Relaxed crystal structures

CuSiAsTe (R3m), relaxed in HSE06+D3:
{"group": "R3m", "cell": {"a": 3.954, "c": 19.828}, "sites": [["Cu", "3a", 0, 0, 0], ["Si", "3a", 0, 0, 0.497], ["As", "3a", 0, 0, 0.1172], ["Te", "3a", 0, 0, 0.6203]]}

PbSnTeSe (R3m), relaxed in r2SCAN:
{"group": "R3m", "cell": {"a": 4.435, "c": 21.967}, "sites": [["Pb", "3a", 0, 0, 0], ["Sn", "3a", 0, 0, 0.4885], ["Te", "3a", 0, 0, 0.2343], ["Se", "3a", 0, 0, 0.7386]]}
